Relaxed structures from a DFT study of SiH3I adsorbed on Si/Ti-terminated Ti5Si3(0001)

They can include metastable forms and reference structures, such as a clean host or a free molecule. Learned potentials proposed many of the starting structures, and made any amorphous part.

A slab (H3ISi37Ti54, net moment 2.9 μB), relaxed in rev-vdW-DF2 with the first 48 atoms held:
95
Lattice="12.894 0 0 -6.447 11.1665 0 0 0 25" pbc="T T F"
Si 6.447 0.807 6
Si 2.525 1.458 6
Si 10.369 1.458 6
Ti 0 1.858 6
Ti 4.838 2.793 6
Ti 8.056 2.793 6
Si 0 4.529 6
Si 3.922 5.18 6
Si 8.972 5.18 6
Ti 6.447 5.58 6
Ti -1.609 6.515 6
Ti 1.609 6.515 6
Si 6.447 8.251 6
Si -2.525 8.902 6
Si 2.525 8.902 6
Ti 0 9.303 6
Ti -4.838 10.237 6
Ti 4.838 10.237 6
Ti 4.298 0 7.276
Ti 8.596 0 7.276
Ti -2.149 3.722 7.276
Ti 2.149 3.722 7.276
Ti -4.298 7.444 7.276
Ti 4.298 7.444 7.276
Ti 1.609 0.929 8.552
Ti 11.285 0.929 8.552
Ti 6.447 1.864 8.552
Si 3.922 2.264 8.552
Si 8.972 2.264 8.552
Si 0 2.915 8.552
Ti 4.838 4.651 8.552
Ti 8.056 4.651 8.552
Ti 0 5.586 8.552
Si -2.525 5.987 8.552
Si 2.525 5.987 8.552
Si 6.447 6.637 8.552
Ti -1.609 8.373 8.552
Ti 1.609 8.373 8.552
Ti 6.447 9.308 8.552
Si -3.922 9.709 8.552
Si 3.922 9.709 8.552
Si 0 10.36 8.552
Ti 4.298 0 9.829
Ti 8.596 0 9.829
Ti -2.149 3.722 9.829
Ti 2.149 3.722 9.829
Ti -4.298 7.444 9.829
Ti 4.298 7.444 9.829
Ti -0.002 1.823 11.039
Ti -4.857 10.249 11.042
Ti 4.867 10.256 11.039
Si 6.442 0.779 11.085
Si 2.556 1.477 11.091
Ti 4.864 2.811 11.078
Ti 8.016 2.816 11.06
Si 0 4.478 11.121
Si 3.896 5.195 11.083
Si 8.993 5.198 11.085
Ti 6.444 5.549 11.078
Ti -1.58 6.527 11.087
Ti 1.58 6.532 11.085
Si 6.446 8.215 11.091
Si -2.555 8.92 11.106
Si 2.569 8.927 11.121
Ti 0.005 9.272 11.087
Si 10.336 1.477 11.192
Ti 4.307 0.012 12.539
Ti 8.555 0.011 12.536
Ti 2.18 3.73 12.53
Ti 10.714 3.752 12.536
Ti 4.306 7.413 12.53
Ti 8.59 7.43 12.539
Ti 1.564 0.915 13.486
Ti 6.439 1.845 13.469
Ti 4.825 4.658 13.47
Ti 8.069 4.667 13.469
Ti -0.004 5.587 13.484
Ti -1.605 8.371 13.466
Ti 1.607 8.377 13.484
Ti 6.437 9.355 13.486
Si 8.921 2.293 13.632
Si 0.002 2.931 13.573
Si -3.925 9.711 13.636
Si 3.91 9.699 13.573
Si 3.946 2.28 13.687
Si -2.497 6.015 13.702
Si 2.49 6.006 13.689
Si 6.446 6.609 13.687
Si -0.011 10.321 13.702
Ti 11.297 0.922 13.765
H 1.613 0.946 15.319
H 6.435 9.296 15.319
Si -5.951 10.88 15.419
I 10.931 1.133 16.442
H -5.698 10.734 16.879

A slab (H3ISi37Ti54, net moment 2.2 μB), relaxed in rev-vdW-DF2 with the first 48 atoms held:
95
Lattice="12.894 0 0 -6.447 11.1665 0 0 0 25" pbc="T T F"
Si 6.447 0.807 6
Si 2.525 1.458 6
Si 10.369 1.458 6
Ti 0 1.858 6
Ti 4.838 2.793 6
Ti 8.056 2.793 6
Si 0 4.529 6
Si 3.922 5.18 6
Si 8.972 5.18 6
Ti 6.447 5.58 6
Ti -1.609 6.515 6
Ti 1.609 6.515 6
Si 6.447 8.251 6
Si -2.525 8.902 6
Si 2.525 8.902 6
Ti 0 9.303 6
Ti -4.838 10.237 6
Ti 4.838 10.237 6
Ti 4.298 0 7.276
Ti 8.596 0 7.276
Ti -2.149 3.722 7.276
Ti 2.149 3.722 7.276
Ti -4.298 7.444 7.276
Ti 4.298 7.444 7.276
Ti 1.609 0.929 8.552
Ti 11.285 0.929 8.552
Ti 6.447 1.864 8.552
Si 3.922 2.264 8.552
Si 8.972 2.264 8.552
Si 0 2.915 8.552
Ti 4.838 4.651 8.552
Ti 8.056 4.651 8.552
Ti 0 5.586 8.552
Si -2.525 5.987 8.552
Si 2.525 5.987 8.552
Si 6.447 6.637 8.552
Ti -1.609 8.373 8.552
Ti 1.609 8.373 8.552
Ti 6.447 9.308 8.552
Si -3.922 9.709 8.552
Si 3.922 9.709 8.552
Si 0 10.36 8.552
Ti 4.298 0 9.829
Ti 8.596 0 9.829
Ti -2.149 3.722 9.829
Ti 2.149 3.722 9.829
Ti -4.298 7.444 9.829
Ti 4.298 7.444 9.829
Ti -1.59 6.527 11.043
Ti 1.579 6.534 11.038
Ti 0.001 9.267 11.039
Si 6.447 0.756 11.121
Si 2.549 1.472 11.082
Si 10.346 1.476 11.085
Ti 0.002 1.826 11.078
Ti 4.866 2.809 11.088
Ti 8.027 2.804 11.085
Si 0.001 4.492 11.091
Si 3.877 5.206 11.121
Si 9.001 5.197 11.106
Ti 6.442 5.549 11.087
Si 6.452 8.223 11.085
Si -2.557 8.922 11.092
Ti -4.865 10.255 11.076
Ti 4.877 10.261 11.062
Si 2.556 8.92 11.189
Ti 4.266 0.012 12.53
Ti 8.628 0.026 12.536
Ti -2.143 3.71 12.539
Ti 2.141 3.688 12.53
Ti 4.338 7.459 12.536
Ti 8.587 7.455 12.539
Ti 1.623 0.937 13.47
Ti 11.27 0.947 13.469
Ti 6.452 1.864 13.484
Ti 8.052 4.649 13.466
Ti 4.839 4.656 13.485
Ti 0.01 5.633 13.486
Ti -1.564 8.359 13.486
Ti 6.456 9.288 13.469
Si -2.522 5.989 13.639
Si 2.537 5.976 13.57
Si 3.975 9.739 13.639
Si -0.003 10.375 13.572
Si 3.958 2.286 13.694
Si 8.944 2.293 13.698
Si 0.001 2.886 13.686
Si 6.457 6.599 13.702
Si -3.946 9.724 13.684
Ti 1.598 8.367 13.761
H 0.023 5.577 15.318
H -1.607 8.398 15.318
Si -0.497 7.158 15.421
I 1.953 8.572 16.444
H -0.772 6.999 16.876

A slab (H3ISi37Ti54, net moment 2.4 μB), relaxed in rev-vdW-DF2 with the first 48 atoms held:
95
Lattice="12.894 0 0 -6.447 11.1665 0 0 0 25" pbc="T T F"
Si 6.447 0.807 6
Si 2.525 1.458 6
Si 10.369 1.458 6
Ti 0 1.858 6
Ti 4.838 2.793 6
Ti 8.056 2.793 6
Si 0 4.529 6
Si 3.922 5.18 6
Si 8.972 5.18 6
Ti 6.447 5.58 6
Ti -1.609 6.515 6
Ti 1.609 6.515 6
Si 6.447 8.251 6
Si -2.525 8.902 6
Si 2.525 8.902 6
Ti 0 9.303 6
Ti -4.838 10.237 6
Ti 4.838 10.237 6
Ti 4.298 0 7.276
Ti 8.596 0 7.276
Ti -2.149 3.722 7.276
Ti 2.149 3.722 7.276
Ti -4.298 7.444 7.276
Ti 4.298 7.444 7.276
Ti 1.609 0.929 8.552
Ti 11.285 0.929 8.552
Ti 6.447 1.864 8.552
Si 3.922 2.264 8.552
Si 8.972 2.264 8.552
Si 0 2.915 8.552
Ti 4.838 4.651 8.552
Ti 8.056 4.651 8.552
Ti 0 5.586 8.552
Si -2.525 5.987 8.552
Si 2.525 5.987 8.552
Si 6.447 6.637 8.552
Ti -1.609 8.373 8.552
Ti 1.609 8.373 8.552
Ti 6.447 9.308 8.552
Si -3.922 9.709 8.552
Si 3.922 9.709 8.552
Si 0 10.36 8.552
Ti 4.298 0 9.829
Ti 8.596 0 9.829
Ti -2.149 3.722 9.829
Ti 2.149 3.722 9.829
Ti -4.298 7.444 9.829
Ti 4.298 7.444 9.829
Ti -1.581 6.532 11.029
Ti 1.58 6.532 11.028
Ti 0 9.27 11.029
Si 6.447 0.76 11.12
Si 2.55 1.472 11.09
Si 10.342 1.473 11.091
Ti 0 1.825 11.085
Ti 4.865 2.809 11.083
Ti 8.029 2.809 11.081
Si 0 4.497 11.105
Si 3.881 5.204 11.121
Si 9.013 5.204 11.121
Ti 6.447 5.549 11.083
Si 6.447 8.222 11.09
Si -2.554 8.919 11.106
Si 2.552 8.918 11.105
Ti -4.867 10.254 11.083
Ti 4.866 10.254 11.085
Ti 4.271 -0.001 12.541
Ti -2.131 3.701 12.541
Ti 2.132 3.698 12.541
Ti -4.311 7.469 12.541
Ti 4.31 7.471 12.541
Ti 2.176 11.162 12.541
Ti 1.629 0.94 13.478
Ti 11.264 0.94 13.478
Ti 6.447 1.87 13.477
Ti 4.842 4.649 13.478
Ti 8.051 4.648 13.478
Ti 0 5.643 13.527
Ti -1.56 8.345 13.525
Ti 1.559 8.344 13.525
Ti 6.447 9.286 13.478
Si -2.537 5.98 13.601
Si 2.537 5.979 13.598
Si 0 10.374 13.601
Si 3.952 2.282 13.681
Si 8.942 2.281 13.677
Si 0 2.877 13.706
Si 6.447 6.603 13.682
Si -3.954 9.727 13.702
Si 3.955 9.728 13.705
H -0.002 5.817 15.392
Si -0.001 7.447 15.368
H -1.417 8.255 15.389
H 1.416 8.255 15.389
I -0.001 7.453 17.881
